Relaxed surfaces of Na2BeSiO4 (Pca21)

Miller indices refer to the conventional cell with roughly a = 9.9 Å, b = 4.9 Å, c = 13.9 Å. A slab's termination, or an adsorbate's site, needn't be the most stable one. Unless it was free, the lattice is the bulk crystal's, which may come from another functional.

A (010) slab (16 Be, 32 Na, 64 O and 16 Si atoms), relaxed in r2SCAN with the first 44 atoms held:
128
Lattice="9.8376 0 0 0 13.8164 0 0 0 24.4912" pbc="T T F"
O 8.998 5.491 9.138
O 5.758 12.399 9.138
O 9.699 2.927 9.525
O 5.058 9.835 9.525
O 7.952 0.003 9.63
O 6.804 6.911 9.63
O 3.041 6.894 9.927
O 1.878 13.802 9.927
O 4.803 4.002 10.009
O 0.116 10.91 10.009
O 4.012 1.444 10.403
O 0.907 8.352 10.403
O 6.595 2.151 10.511
O 8.161 9.059 10.511
Na 7.562 4.374 10.82
Na 7.194 11.282 10.82
Si 7.542 0.895 10.934
Be 5.055 2.627 10.869
Na 4.965 6.119 10.891
Si 7.215 7.803 10.934
Be 9.701 9.535 10.869
Na 9.791 13.027 10.891
Si 2.623 0.895 11.058
Be 0.137 2.627 11.123
Na 0.046 6.119 11.101
Si 2.296 7.803 11.058
Be 4.782 9.535 11.123
Na 4.872 13.027 11.101
Na 2.643 4.374 11.172
Na 2.276 11.282 11.172
O 1.677 2.151 11.481
O 3.242 9.059 11.481
O 8.931 1.444 11.589
O 5.825 8.352 11.589
O 9.722 4.002 11.983
O 5.035 10.91 11.983
O 7.959 6.894 12.065
O 6.797 13.802 12.065
O 3.033 0.003 12.362
O 1.885 6.911 12.362
O 4.78 2.927 12.467
O 0.139 9.835 12.467
O 4.079 5.491 12.854
O 0.84 12.399 12.854
O 2.383 3.001 6.181
Na 9.284 6.071 6.214
O 2.536 9.908 6.181
Na 5.472 12.979 6.214
Na 5.787 6.485 6.361
Na 8.969 13.393 6.361
O 0.109 1.479 6.531
Be 0.781 2.751 6.52
Na 2.249 5.292 6.541
O 4.81 8.387 6.53
Be 4.138 9.659 6.52
Na 2.67 12.2 6.541
O 3.665 0.549 6.648
O 1.254 7.457 6.649
Si 3.495 2.084 6.797
Si 1.424 8.992 6.797
O 0.193 4.109 7.083
O 4.726 11.017 7.083
O 7.029 0.13 7.22
O 7.727 7.038 7.22
Na 7.885 2.278 7.47
Na 6.872 9.186 7.469
O 4.665 2.864 7.565
O 0.254 9.772 7.565
O 6.568 4.657 8.021
O 4.026 5.451 7.957
O 8.188 11.565 8.021
O 0.892 12.359 7.957
Si 5.072 4.277 8.44
Be 7.515 6.061 8.408
Si 9.684 11.185 8.44
Be 7.241 12.969 8.408
Na 0.155 0.883 8.677
Na 5.425 0.891 8.706
Si 0.19 4.304 8.73
Na 4.764 7.791 8.676
Na 9.331 7.799 8.707
Si 4.729 11.212 8.73
Be 2.862 5.75 8.971
Be 2.057 12.658 8.971
O 1.696 4.82 9.098
O 3.223 11.729 9.098
O 6.615 4.82 12.894
O 8.142 11.729 12.894
Be 7.78 5.75 13.022
Be 6.976 12.659 13.022
Na 0.506 0.891 13.285
Na 5.072 0.882 13.317
Si 5.109 4.304 13.262
Na 4.413 7.799 13.286
Na 9.683 7.791 13.316
Si 9.648 11.212 13.263
Si 0.153 4.276 13.552
Be 2.597 6.06 13.585
Si 4.765 11.185 13.552
Be 2.323 12.969 13.585
O 1.649 4.656 13.971
O 8.945 5.451 14.036
O 3.27 11.565 13.971
O 5.811 12.359 14.035
O 9.583 2.863 14.427
O 5.173 9.772 14.427
Na 2.964 2.279 14.525
Na 1.953 9.186 14.523
O 2.111 0.129 14.772
O 2.808 7.037 14.772
O 5.111 4.109 14.909
O 9.645 11.017 14.909
Si 8.413 2.083 15.194
Si 6.342 8.992 15.195
O 8.583 0.548 15.342
O 6.173 7.457 15.343
O 5.025 1.48 15.463
Be 5.699 2.751 15.473
Na 7.167 5.292 15.452
O 9.73 8.387 15.461
Be 9.057 9.659 15.472
Na 7.589 12.199 15.451
Na 0.868 6.485 15.631
Na 4.05 13.393 15.632
O 7.301 3 15.81
Na 4.365 6.071 15.78
O 7.455 9.908 15.811
Na 0.553 12.979 15.778

A (010) slab (16 Be, 32 Na, 64 O and 16 Si atoms), relaxed in r2SCAN with the first 42 atoms held:
128
Lattice="9.8376 0 0 0 13.8164 0 0 0 24.4912" pbc="T T F"
O 2.383 3.001 6.181
Na 9.284 6.071 6.214
O 2.536 9.908 6.181
Na 5.472 12.979 6.214
Na 5.787 6.485 6.361
Na 8.969 13.393 6.361
O 0.109 1.479 6.531
Be 0.781 2.751 6.52
Na 2.249 5.292 6.541
O 4.81 8.387 6.53
Be 4.138 9.659 6.52
Na 2.67 12.2 6.541
O 3.665 0.549 6.648
O 1.254 7.457 6.649
Si 3.495 2.084 6.797
Si 1.424 8.992 6.797
O 0.193 4.109 7.083
O 4.726 11.017 7.083
O 7.029 0.13 7.22
O 7.727 7.038 7.22
Na 7.885 2.278 7.47
Na 6.872 9.186 7.469
O 4.665 2.864 7.565
O 0.254 9.772 7.565
O 6.568 4.657 8.021
O 4.026 5.451 7.957
O 8.188 11.565 8.021
O 0.892 12.359 7.957
Si 5.072 4.277 8.44
Be 7.515 6.061 8.408
Si 9.684 11.185 8.44
Be 7.241 12.969 8.408
Na 0.155 0.883 8.677
Na 5.425 0.891 8.706
Si 0.19 4.304 8.73
Na 4.764 7.791 8.676
Na 9.331 7.799 8.707
Si 4.729 11.212 8.73
Be 2.862 5.75 8.971
Be 2.057 12.658 8.971
O 1.696 4.82 9.098
O 3.223 11.729 9.098
O 8.958 5.472 9.066
O 5.799 12.38 9.066
O 9.667 2.954 9.544
O 5.089 9.863 9.544
O 6.775 6.81 9.721
O 7.982 13.718 9.721
O 1.8 0.016 9.892
O 3.119 6.924 9.892
O 4.81 4.011 10.005
O 0.109 10.919 10.005
O 3.977 1.468 10.391
O 6.526 2.082 10.421
O 0.942 8.376 10.391
O 8.23 8.99 10.421
Na 7.507 4.134 10.496
Na 7.249 11.043 10.496
Si 7.509 0.897 10.931
Be 5.032 2.611 10.863
Si 7.247 7.805 10.931
Be 9.725 9.52 10.863
Si 2.607 0.887 11.03
Na 0.132 6.058 10.96
Na 5.019 6.102 11.028
Si 2.311 7.795 11.03
Na 4.787 12.966 10.96
Na 9.737 13.01 11.028
Be 0.087 2.575 11.146
Be 4.832 9.483 11.146
Na 2.634 4.086 11.473
Na 2.285 10.994 11.473
O 8.873 1.431 11.634
O 1.591 2.037 11.553
O 5.884 8.339 11.634
O 3.328 8.945 11.553
O 6.631 0.017 12.019
O 9.714 3.984 12.007
O 8.125 6.925 12.019
O 5.042 10.893 12.007
O 1.853 6.743 12.197
O 3.066 13.651 12.197
O 4.76 2.997 12.472
O 0.158 9.906 12.472
O 6.576 4.92 12.749
O 8.181 11.828 12.749
Be 7.831 5.742 12.909
Be 6.925 12.65 12.908
O 4.031 5.502 13.022
O 0.888 12.41 13.022
Na 0.531 0.916 13.321
Na 4.967 0.887 13.29
Si 5.143 4.35 13.279
Na 4.389 7.825 13.321
Na 9.788 7.795 13.289
Si 9.614 11.258 13.279
Be 2.52 6.078 13.545
Be 2.4 12.986 13.545
Si 0.13 4.267 13.57
Si 4.789 11.176 13.569
O 1.626 4.651 13.995
O 8.903 5.422 14.037
O 3.292 11.561 13.995
O 5.853 12.33 14.037
O 9.603 2.851 14.453
O 5.153 9.76 14.454
O 2.266 0.215 14.693
Na 3.026 2.361 14.677
O 2.654 7.123 14.692
Na 1.892 9.269 14.675
O 5.24 4.128 14.916
O 9.516 11.036 14.916
Si 8.464 2.085 15.275
Si 6.291 8.994 15.276
O 8.668 0.557 15.444
O 6.088 7.466 15.445
O 5.115 1.502 15.461
Be 5.8 2.768 15.493
Na 7.179 5.377 15.476
O 9.641 8.409 15.46
Be 8.956 9.676 15.493
Na 7.577 12.284 15.476
Na 4.254 6.066 15.626
Na 0.767 6.499 15.622
Na 0.664 12.974 15.624
Na 4.152 13.407 15.623
O 7.373 3.019 15.901
O 7.383 9.927 15.902

A (010) slab with H2O added as an adsorbate (16 Be, 2 H, 32 Na, 65 O and 16 Si atoms), relaxed in r2SCAN with the first 42 atoms held:
131
Lattice="9.8376 0 0 0 13.8164 0 0 0 24.4912" pbc="T T F"
O 2.383 3.001 6.181
Na 9.284 6.071 6.214
O 2.536 9.908 6.181
Na 5.472 12.979 6.214
Na 5.787 6.485 6.361
Na 8.969 13.393 6.361
O 0.109 1.479 6.531
Be 0.781 2.751 6.52
Na 2.249 5.292 6.541
O 4.81 8.387 6.53
Be 4.138 9.659 6.52
Na 2.67 12.2 6.541
O 3.665 0.549 6.648
O 1.254 7.457 6.649
Si 3.495 2.084 6.797
Si 1.424 8.992 6.797
O 0.193 4.109 7.083
O 4.726 11.017 7.083
O 7.029 0.13 7.22
O 7.727 7.038 7.22
Na 7.885 2.278 7.47
Na 6.872 9.186 7.469
O 4.665 2.864 7.565
O 0.254 9.772 7.565
O 6.568 4.657 8.021
O 4.026 5.451 7.957
O 8.188 11.565 8.021
O 0.892 12.359 7.957
Si 5.072 4.277 8.44
Be 7.515 6.061 8.408
Si 9.684 11.185 8.44
Be 7.241 12.969 8.408
Na 0.155 0.883 8.677
Na 5.425 0.891 8.706
Si 0.19 4.304 8.73
Na 4.764 7.791 8.676
Na 9.331 7.799 8.707
Si 4.729 11.212 8.73
Be 2.862 5.75 8.971
Be 2.057 12.658 8.971
O 1.696 4.82 9.098
O 3.223 11.729 9.098
O 8.956 5.466 9.064
O 5.8 12.374 9.063
O 9.702 2.948 9.551
O 5.059 9.859 9.555
O 6.774 6.84 9.671
O 7.979 13.725 9.685
O 1.774 0 9.919
O 3.141 6.912 9.919
O 4.802 4.01 10.004
O 0.112 10.926 10.006
O 3.928 1.488 10.356
O 0.993 8.412 10.376
O 6.49 2.058 10.484
O 8.273 8.969 10.52
Na 7.253 11.027 10.53
Na 7.513 4.12 10.556
Si 7.502 0.864 10.923
Be 4.979 2.613 10.862
Si 7.253 7.768 10.931
Be 9.782 9.539 10.871
Si 2.598 0.873 11.044
Na 0.104 5.998 10.983
Si 2.327 7.787 11.05
Na 4.823 12.926 10.978
Na 5.031 6.071 11.054
Na 9.736 12.995 11.054
Be 0.062 2.553 11.171
Be 4.869 9.455 11.174
Na 2.565 4.119 11.395
Na 2.367 11.032 11.385
O 8.886 1.373 11.593
O 5.866 8.271 11.601
O 1.59 2.004 11.653
O 3.337 8.923 11.655
O 9.615 3.949 12.001
O 8.084 6.794 11.958
O 5.188 10.858 12.007
O 6.656 13.736 11.976
O 1.808 6.729 12.181
O 3.112 13.621 12.169
O 4.596 3.004 12.472
O 0.358 9.97 12.486
O 6.44 4.914 12.718
O 8.347 11.895 12.736
Be 7.041 12.638 12.934
Be 7.706 5.72 12.955
O 3.928 5.48 13.173
Na 9.654 7.845 13.167
O 0.999 12.447 13.243
Na 5.122 0.948 13.265
Si 5.055 4.318 13.317
Si 9.722 11.271 13.337
Na 0.326 0.847 13.393
Na 4.575 7.701 13.405
Si 9.791 4.18 13.594
Be 2.37 6.071 13.566
Si 4.989 11.077 13.594
Be 2.565 13.007 13.562
Na 2.608 2.47 14.044
O 1.466 4.622 13.981
Na 2.357 9.337 14.011
O 3.476 11.526 13.971
O 8.768 5.387 14.071
O 6.024 12.274 14.098
O 7.943 8.805 14.254
O 9.43 2.777 14.407
O 5.329 9.697 14.447
O 6.797 1.758 14.55
O 2.622 0.257 14.716
O 2.39 7.143 14.711
O 5.228 3.998 14.939
O 9.494 10.951 14.958
Si 6.56 8.823 15.16
Be 8.46 9.872 15.235
Si 8.248 2.015 15.322
Be 6.33 3.018 15.319
O 5.975 7.389 15.51
Na 4.143 6.099 15.617
Na 0.614 6.243 15.624
Na 7.729 12.495 15.65
Na 4.29 13.019 15.585
Na 0.862 13.147 15.686
O 8.883 0.63 15.798
Na 7.287 5.538 15.844
O 7.576 3.214 16.263
O 7.323 9.765 16.327
H 8.227 8.094 16.9
O 8.752 7.281 17.096
H 8.807 7.268 18.055

A (010) slab with H2O added as an adsorbate (16 Be, 2 H, 32 Na, 65 O and 16 Si atoms), relaxed in r2SCAN with the first 42 atoms held:
131
Lattice="9.8376 0 0 0 13.8164 0 0 0 24.4912" pbc="T T F"
O 2.383 3.001 6.181
Na 9.284 6.071 6.214
O 2.536 9.908 6.181
Na 5.472 12.979 6.214
Na 5.787 6.485 6.361
Na 8.969 13.393 6.361
O 0.109 1.479 6.531
Be 0.781 2.751 6.52
Na 2.249 5.292 6.541
O 4.81 8.387 6.53
Be 4.138 9.659 6.52
Na 2.67 12.2 6.541
O 3.665 0.549 6.648
O 1.254 7.457 6.649
Si 3.495 2.084 6.797
Si 1.424 8.992 6.797
O 0.193 4.109 7.083
O 4.726 11.017 7.083
O 7.029 0.13 7.22
O 7.727 7.038 7.22
Na 7.885 2.278 7.47
Na 6.872 9.186 7.469
O 4.665 2.864 7.565
O 0.254 9.772 7.565
O 6.568 4.657 8.021
O 4.026 5.451 7.957
O 8.188 11.565 8.021
O 0.892 12.359 7.957
Si 5.072 4.277 8.44
Be 7.515 6.061 8.408
Si 9.684 11.185 8.44
Be 7.241 12.969 8.408
Na 0.155 0.883 8.677
Na 5.425 0.891 8.706
Si 0.19 4.304 8.73
Na 4.764 7.791 8.676
Na 9.331 7.799 8.707
Si 4.729 11.212 8.73
Be 2.862 5.75 8.971
Be 2.057 12.658 8.971
O 1.696 4.82 9.098
O 3.223 11.729 9.098
O 8.964 5.475 9.066
O 5.793 12.378 9.067
O 9.662 2.964 9.556
O 5.06 9.856 9.551
O 6.786 6.791 9.704
O 7.95 13.717 9.694
O 1.814 0.027 9.885
O 3.143 6.919 9.906
O 4.824 4.021 10.004
O 0.09 10.94 10.011
O 1.015 8.475 10.292
Na 7.548 4.107 10.435
O 3.987 1.482 10.475
O 6.522 2.084 10.529
O 8.284 8.932 10.528
Na 7.265 11.02 10.537
Si 7.508 0.852 10.945
Be 5.016 2.665 10.883
Si 7.255 7.747 10.946
Be 9.784 9.546 10.865
Na 4.998 6.066 11.048
Si 2.312 7.828 10.989
Na 4.805 12.906 11.007
Si 2.591 0.885 11.054
Na 0.035 5.924 11.063
Na 9.754 12.997 11.089
Be 0.044 2.522 11.165
Be 4.857 9.455 11.18
Na 2.374 11.048 11.422
O 8.922 1.314 11.575
O 1.572 2.032 11.575
Na 2.496 4.089 11.555
O 5.864 8.266 11.584
O 3.331 8.911 11.652
O 8.053 6.783 12.026
O 5.144 10.844 12.011
O 6.653 13.764 12.028
O 9.514 3.876 12.076
O 1.743 6.773 12.113
O 3.032 13.616 12.198
O 4.671 3.177 12.47
O 0.331 9.947 12.479
O 8.306 11.835 12.663
Be 7.037 12.619 12.952
Na 4.98 1.028 13.076
Be 7.614 5.821 13.106
O 6.183 5.308 13.152
O 3.647 5.492 13.314
Na 9.634 7.897 13.294
Si 9.656 11.236 13.339
O 0.932 12.419 13.304
Na 0.443 0.983 13.446
Si 4.861 4.421 13.477
Be 2.403 6.461 13.473
Na 4.891 7.567 13.467
Si 4.963 11.057 13.608
Be 2.503 12.987 13.622
Si 9.404 3.892 13.691
Na 2.396 9.433 14.025
O 3.464 11.563 13.974
O 6.036 12.21 14.091
O 8.613 2.544 14.201
O 8.647 5.281 14.162
O 1.056 3.869 14.349
O 5.255 9.635 14.42
O 7.845 8.565 14.582
O 2.074 7.274 14.672
O 2.506 0.257 14.771
Na 2.779 2.479 14.832
O 9.374 10.873 14.935
O 6.154 1.446 14.977
O 4.885 3.916 15.052
Be 8.323 9.84 15.323
Si 7.751 1.806 15.415
H 1.378 4.178 15.415
Si 6.399 8.848 15.378
Na 4.491 13.37 15.424
Be 5.878 2.87 15.554
Na 6.838 5.423 15.729
Na 0.447 6.189 15.657
Na 0.679 13.113 15.679
O 5.709 7.476 15.815
O 8.555 0.52 15.889
Na 3.621 6.162 15.937
Na 7.518 12.3 15.853
O 7.211 3.106 16.316
O 7.1 10.034 16.302
O 1.871 4.612 16.493
H 1.592 4.066 17.231

A (010) slab with H2O added as an adsorbate (16 Be, 2 H, 32 Na, 65 O and 16 Si atoms), relaxed in r2SCAN with the first 42 atoms held:
131
Lattice="9.8376 0 0 0 13.8164 0 0 0 24.4912" pbc="T T F"
O 2.383 3.001 6.181
Na 9.284 6.071 6.214
O 2.536 9.908 6.181
Na 5.472 12.979 6.214
Na 5.787 6.485 6.361
Na 8.969 13.393 6.361
O 0.109 1.479 6.531
Be 0.781 2.751 6.52
Na 2.249 5.292 6.541
O 4.81 8.387 6.53
Be 4.138 9.659 6.52
Na 2.67 12.2 6.541
O 3.665 0.549 6.648
O 1.254 7.457 6.649
Si 3.495 2.084 6.797
Si 1.424 8.992 6.797
O 0.193 4.109 7.083
O 4.726 11.017 7.083
O 7.029 0.13 7.22
O 7.727 7.038 7.22
Na 7.885 2.278 7.47
Na 6.872 9.186 7.469
O 4.665 2.864 7.565
O 0.254 9.772 7.565
O 6.568 4.657 8.021
O 4.026 5.451 7.957
O 8.188 11.565 8.021
O 0.892 12.359 7.957
Si 5.072 4.277 8.44
Be 7.515 6.061 8.408
Si 9.684 11.185 8.44
Be 7.241 12.969 8.408
Na 0.155 0.883 8.677
Na 5.425 0.891 8.706
Si 0.19 4.304 8.73
Na 4.764 7.791 8.676
Na 9.331 7.799 8.707
Si 4.729 11.212 8.73
Be 2.862 5.75 8.971
Be 2.057 12.658 8.971
O 1.696 4.82 9.098
O 3.223 11.729 9.098
O 8.957 5.465 9.064
O 5.799 12.375 9.066
O 9.701 2.936 9.527
O 5.051 9.853 9.545
O 6.783 6.814 9.693
O 7.974 13.74 9.681
O 1.786 0.012 9.907
O 3.144 6.911 9.918
O 4.801 4.015 10.007
O 0.12 10.916 10.007
O 3.941 1.504 10.384
O 0.993 8.398 10.36
O 6.497 2.076 10.506
Na 7.494 4.144 10.514
O 8.259 8.976 10.46
Na 7.241 11.023 10.532
Si 7.51 0.873 10.927
Be 4.992 2.631 10.884
Si 7.256 7.782 10.927
Be 9.761 9.503 10.879
Si 2.597 0.883 11.04
Na 0.089 6.068 10.973
Na 5.014 6.093 11.044
Si 2.324 7.783 11.047
Na 4.82 12.948 10.987
Na 9.726 12.98 11.05
Be 0.059 2.548 11.14
Be 4.86 9.463 11.169
Na 2.568 4.117 11.349
Na 2.331 11.023 11.335
O 8.901 1.369 11.591
O 1.589 2.021 11.636
O 5.867 8.288 11.592
O 3.326 8.922 11.659
O 9.588 3.957 11.931
O 8.116 6.87 11.99
O 5.159 10.881 11.972
O 6.669 13.749 11.981
O 1.818 6.716 12.174
O 3.094 13.641 12.176
O 4.603 3.052 12.525
O 0.287 9.882 12.502
O 6.391 5.02 12.648
O 8.292 11.829 12.707
Be 7.703 5.735 12.896
Be 7.019 12.625 12.925
O 0.964 12.379 13.164
Na 5.187 0.975 13.301
Si 5.066 4.386 13.349
O 3.905 5.52 13.253
Si 9.672 11.218 13.316
Na 0.331 0.792 13.401
Si 9.784 4.19 13.512
Be 2.33 6.002 13.526
Na 4.677 7.683 13.462
Na 9.659 7.712 13.5
Be 2.527 12.972 13.541
Si 4.956 11.095 13.56
Na 2.59 2.391 13.914
O 1.464 4.614 13.901
Na 2.326 9.409 13.895
O 3.433 11.524 13.929
O 8.718 5.327 14.018
O 5.963 12.313 14.064
O 9.538 2.789 14.396
O 5.295 9.704 14.38
O 6.854 1.897 14.515
O 2.246 7.204 14.636
O 7.913 8.673 14.589
O 2.524 0.207 14.708
O 9.465 10.946 14.943
O 5.378 4.148 14.961
Si 8.309 2.033 15.279
Be 6.471 3.163 15.324
Si 6.455 8.957 15.339
Be 8.384 9.938 15.338
H 2.009 6.894 15.539
Na 4.182 12.954 15.608
O 8.881 0.616 15.721
Na 7.208 5.805 15.719
Na 7.616 12.469 15.715
Na 0.79 13.032 15.67
O 5.789 7.586 15.8
Na 4.034 6.065 15.949
O 7.759 3.277 16.248
Na 0.568 4.432 16.229
O 7.12 10.188 16.246
O 2.049 5.796 17.001
H 1.999 6.202 17.868

A (010) slab with H2O added as an adsorbate (16 Be, 2 H, 32 Na, 65 O and 16 Si atoms), relaxed in r2SCAN with the first 42 atoms held:
131
Lattice="9.8376 0 0 0 13.8164 0 0 0 24.4912" pbc="T T F"
O 2.383 3.001 6.181
Na 9.284 6.071 6.214
O 2.536 9.908 6.181
Na 5.472 12.979 6.214
Na 5.787 6.485 6.361
Na 8.969 13.393 6.361
O 0.109 1.479 6.531
Be 0.781 2.751 6.52
Na 2.249 5.292 6.541
O 4.81 8.387 6.53
Be 4.138 9.659 6.52
Na 2.67 12.2 6.541
O 3.665 0.549 6.648
O 1.254 7.457 6.649
Si 3.495 2.084 6.797
Si 1.424 8.992 6.797
O 0.193 4.109 7.083
O 4.726 11.017 7.083
O 7.029 0.13 7.22
O 7.727 7.038 7.22
Na 7.885 2.278 7.47
Na 6.872 9.186 7.469
O 4.665 2.864 7.565
O 0.254 9.772 7.565
O 6.568 4.657 8.021
O 4.026 5.451 7.957
O 8.188 11.565 8.021
O 0.892 12.359 7.957
Si 5.072 4.277 8.44
Be 7.515 6.061 8.408
Si 9.684 11.185 8.44
Be 7.241 12.969 8.408
Na 0.155 0.883 8.677
Na 5.425 0.891 8.706
Si 0.19 4.304 8.73
Na 4.764 7.791 8.676
Na 9.331 7.799 8.707
Si 4.729 11.212 8.73
Be 2.862 5.75 8.971
Be 2.057 12.658 8.971
O 1.696 4.82 9.098
O 3.223 11.729 9.098
O 8.956 5.466 9.062
O 5.8 12.375 9.066
O 5.054 9.854 9.546
O 9.699 2.952 9.556
O 6.779 6.818 9.687
O 7.982 13.737 9.677
O 3.139 6.923 9.899
O 1.777 13.814 9.926
O 4.804 4.017 10.007
O 0.112 10.922 10.006
O 3.926 1.498 10.364
O 0.981 8.405 10.372
O 6.489 2.066 10.49
Na 7.497 4.131 10.539
O 8.258 8.972 10.495
Na 7.239 11.028 10.536
Si 7.504 0.868 10.92
Be 4.979 2.623 10.869
Si 7.248 7.772 10.93
Be 9.765 9.528 10.87
Si 2.594 0.881 11.048
Na 0.078 6.013 10.983
Si 2.319 7.779 11.036
Na 4.811 12.928 10.984
Na 5.014 6.086 11.061
Na 9.728 12.987 11.055
Be 0.056 2.556 11.177
Be 4.856 9.451 11.169
Na 2.548 4.146 11.393
Na 2.346 11.016 11.373
O 8.886 1.375 11.595
O 5.86 8.273 11.598
O 1.586 2.015 11.655
O 3.324 8.911 11.652
O 9.6 3.956 12.015
O 8.092 6.833 11.984
O 5.165 10.861 11.979
O 6.662 13.735 11.965
O 1.809 6.683 12.136
O 3.111 13.653 12.193
O 4.602 3.026 12.486
O 0.31 9.936 12.488
O 6.43 4.966 12.749
O 8.317 11.866 12.734
Be 7.027 12.637 12.934
Be 7.721 5.737 12.955
O 3.916 5.504 13.184
O 0.984 12.417 13.19
Na 5.144 0.933 13.261
Si 5.045 4.346 13.338
Na 9.645 7.849 13.258
Si 9.698 11.252 13.333
Na 0.275 0.811 13.423
Be 2.396 6.129 13.527
Na 4.621 7.701 13.464
Si 9.765 4.162 13.611
Si 4.978 11.069 13.572
Be 2.535 12.983 13.561
Na 2.628 2.352 13.91
O 1.466 4.565 13.996
Na 2.344 9.37 13.981
O 3.457 11.501 13.95
O 8.772 5.392 14.091
O 5.981 12.293 14.067
O 9.396 2.765 14.416
O 5.355 9.676 14.382
O 6.758 1.76 14.564
O 2.335 7.194 14.65
O 7.996 8.659 14.587
O 2.557 0.207 14.737
O 5.237 4.034 14.952
O 9.499 10.955 14.956
Si 8.21 2.004 15.337
Be 6.3 3.018 15.34
Si 6.52 8.912 15.325
Be 8.429 9.935 15.341
H 1.906 4.474 15.52
Na 4.239 12.966 15.592
Na 7.072 5.544 15.724
Na 0.625 6.295 15.665
Na 7.621 12.459 15.717
Na 0.797 13.091 15.705
O 8.839 0.613 15.794
Na 3.965 6.174 15.839
O 5.869 7.529 15.778
O 7.551 3.214 16.272
O 7.167 10.138 16.256
O 2.112 4.67 16.494
H 1.973 3.847 16.97

A (010) slab with NH3 added as an adsorbate (16 Be, 3 H, 1 N, 32 Na, 64 O and 16 Si atoms), relaxed in r2SCAN with the first 42 atoms held:
132
Lattice="9.8376 0 0 0 13.8164 0 0 0 24.4912" pbc="T T F"
O 2.383 3.001 6.181
Na 9.284 6.071 6.214
O 2.536 9.908 6.181
Na 5.472 12.979 6.214
Na 5.787 6.485 6.361
Na 8.969 13.393 6.361
O 0.109 1.479 6.531
Be 0.781 2.751 6.52
Na 2.249 5.292 6.541
O 4.81 8.387 6.53
Be 4.138 9.659 6.52
Na 2.67 12.2 6.541
O 3.665 0.549 6.648
O 1.254 7.457 6.649
Si 3.495 2.084 6.797
Si 1.424 8.992 6.797
O 0.193 4.109 7.083
O 4.726 11.017 7.083
O 7.029 0.13 7.22
O 7.727 7.038 7.22
Na 7.885 2.278 7.47
Na 6.872 9.186 7.469
O 4.665 2.864 7.565
O 0.254 9.772 7.565
O 6.568 4.657 8.021
O 4.026 5.451 7.957
O 8.188 11.565 8.021
O 0.892 12.359 7.957
Si 5.072 4.277 8.44
Be 7.515 6.061 8.408
Si 9.684 11.185 8.44
Be 7.241 12.969 8.408
Na 0.155 0.883 8.677
Na 5.425 0.891 8.706
Si 0.19 4.304 8.73
Na 4.764 7.791 8.676
Na 9.331 7.799 8.707
Si 4.729 11.212 8.73
Be 2.862 5.75 8.971
Be 2.057 12.658 8.971
O 1.696 4.82 9.098
O 3.223 11.729 9.098
O 8.956 5.466 9.065
O 5.8 12.374 9.066
O 9.7 2.947 9.547
O 5.058 9.852 9.542
O 6.781 6.824 9.681
O 7.981 13.734 9.676
O 3.138 6.91 9.921
O 1.779 13.815 9.927
O 4.804 4.014 10.006
O 0.112 10.924 10.006
O 3.927 1.495 10.368
O 0.991 8.411 10.364
O 6.49 2.064 10.486
Na 7.505 4.122 10.534
O 8.271 8.969 10.501
Na 7.246 11.025 10.535
Si 7.503 0.867 10.919
Be 4.982 2.616 10.869
Si 7.256 7.772 10.926
Be 9.78 9.534 10.87
Na 0.1 6.017 10.981
Na 5.026 6.085 11.045
Si 2.321 7.789 11.046
Na 4.816 12.933 10.984
Na 9.728 12.983 11.049
Si 2.596 0.877 11.053
Be 0.056 2.552 11.162
Be 4.861 9.459 11.162
Na 2.569 4.116 11.384
Na 2.373 11.042 11.415
O 8.889 1.373 11.587
O 5.869 8.28 11.59
O 1.585 2.015 11.652
O 3.334 8.918 11.652
O 9.586 3.95 11.994
O 8.095 6.821 11.975
O 5.154 10.861 11.977
O 6.662 13.739 11.967
O 1.797 6.735 12.18
O 3.11 13.646 12.196
O 4.593 3.025 12.488
O 0.332 9.947 12.492
O 6.437 4.95 12.736
O 8.325 11.862 12.717
Be 7.731 5.717 12.937
Be 7.034 12.632 12.924
O 3.928 5.521 13.158
Na 9.63 7.861 13.245
O 0.982 12.436 13.208
Na 5.123 0.919 13.283
Si 5.042 4.351 13.317
Si 9.704 11.262 13.334
Na 0.324 0.83 13.373
Na 4.608 7.732 13.398
Be 2.381 6.086 13.545
Si 9.792 4.16 13.582
Si 4.97 11.075 13.571
Be 2.556 12.988 13.587
Na 2.604 2.419 14.02
O 1.473 4.597 13.954
Na 2.336 9.344 14.02
O 3.452 11.505 13.955
O 5.986 12.287 14.046
O 8.774 5.37 14.079
O 9.445 2.763 14.416
O 5.343 9.676 14.384
O 6.794 1.852 14.472
O 7.987 8.693 14.536
O 2.362 7.134 14.715
O 2.581 0.221 14.751
O 5.22 4.07 14.947
O 9.496 10.968 14.956
Si 8.217 2.044 15.3
Be 6.317 3.069 15.285
Si 6.527 8.918 15.301
Be 8.432 9.942 15.327
Na 0.681 6.087 15.575
Na 7.122 5.574 15.707
Na 4.115 6.193 15.681
Na 7.51 12.423 15.749
Na 4.31 13.002 15.669
Na 0.767 13.134 15.68
O 8.752 0.642 15.848
O 5.911 7.522 15.762
O 7.548 3.244 16.25
O 7.176 10.118 16.258
H 6.91 0.501 17.051
N 6.028 0.07 17.358
H 5.461 0.86 17.651
H 6.243 13.385 18.215
